Relaxed structures from a DFT study of AlH adsorbed on Al-terminated γ-TiAl(110)

They can include metastable forms and reference structures, such as a clean host or a free molecule. Learned potentials proposed many of the starting structures, and made any amorphous part.

A slab (Al49HTi36), relaxed in rev-vdW-DF2 with the first 48 atoms held:
86
Lattice="12.1905 0 0 -4.0635 11.2331 0 0 0 25" pbc="T T F"
Al 0 1.404 6
Al 4.064 1.404 6
Al 8.127 1.404 6
Al 0 4.212 6
Al 4.064 4.212 6
Al 8.127 4.212 6
Al 0 7.021 6
Al 4.064 7.021 6
Al 8.127 7.021 6
Al 0 9.829 6
Al 4.064 9.829 6
Al 8.127 9.829 6
Ti 2.032 0 7.404
Ti 6.095 0 7.404
Ti 10.159 0 7.404
Ti 2.032 2.808 7.404
Ti 6.095 2.808 7.404
Ti 10.159 2.808 7.404
Ti -2.032 5.617 7.404
Ti 2.032 5.617 7.404
Ti 6.095 5.617 7.404
Ti -2.032 8.425 7.404
Ti 2.032 8.425 7.404
Ti 6.095 8.425 7.404
Al 0 1.404 8.808
Al 4.064 1.404 8.808
Al 8.127 1.404 8.808
Al 0 4.212 8.808
Al 4.064 4.212 8.808
Al 8.127 4.212 8.808
Al 0 7.021 8.808
Al 4.064 7.021 8.808
Al 8.127 7.021 8.808
Al 0 9.829 8.808
Al 4.064 9.829 8.808
Al 8.127 9.829 8.808
Ti 2.032 0 10.212
Ti 6.095 0 10.212
Ti 10.159 0 10.212
Ti 2.032 2.808 10.212
Ti 6.095 2.808 10.212
Ti 10.159 2.808 10.212
Ti -2.032 5.617 10.212
Ti 2.032 5.617 10.212
Ti 6.095 5.617 10.212
Ti -2.032 8.425 10.212
Ti 2.032 8.425 10.212
Ti 6.095 8.425 10.212
Al 0.002 1.419 11.612
Al 4.054 1.402 11.638
Al 8.133 1.403 11.639
Al 0.006 4.232 11.63
Al 4.064 4.208 11.643
Al 8.121 4.197 11.643
Al 0.006 7.035 11.642
Al 4.064 7.026 11.643
Al 8.121 7.001 11.63
Al -0.007 9.829 11.639
Al 4.073 9.831 11.638
Al 8.125 9.814 11.612
Ti 6.095 0 12.98
Ti 10.236 0.002 13.015
Ti 2.003 2.822 13.036
Ti 10.2 2.817 13.04
Ti -2.032 5.616 13.045
Ti -2.074 8.414 13.039
Ti 6.125 8.41 13.036
Ti -2.108 11.231 13.014
Ti 6.082 2.764 13.094
Ti 2.038 5.648 13.056
Ti 6.089 5.585 13.056
Ti 2.045 8.468 13.094
Al 0.006 1.418 14.362
Al 3.938 1.389 14.359
Al 8.247 1.392 14.356
Al 0.007 4.238 14.366
Al 4.04 4.201 14.377
Al 8.143 4.188 14.368
Al -0.016 7.044 14.368
Al 4.088 7.031 14.377
Al 8.12 6.994 14.366
Al -0.123 9.839 14.356
Al 4.191 9.843 14.359
Al 8.122 9.814 14.362
Al 2.031 11.224 15.551
H 2.033 11.23 17.146
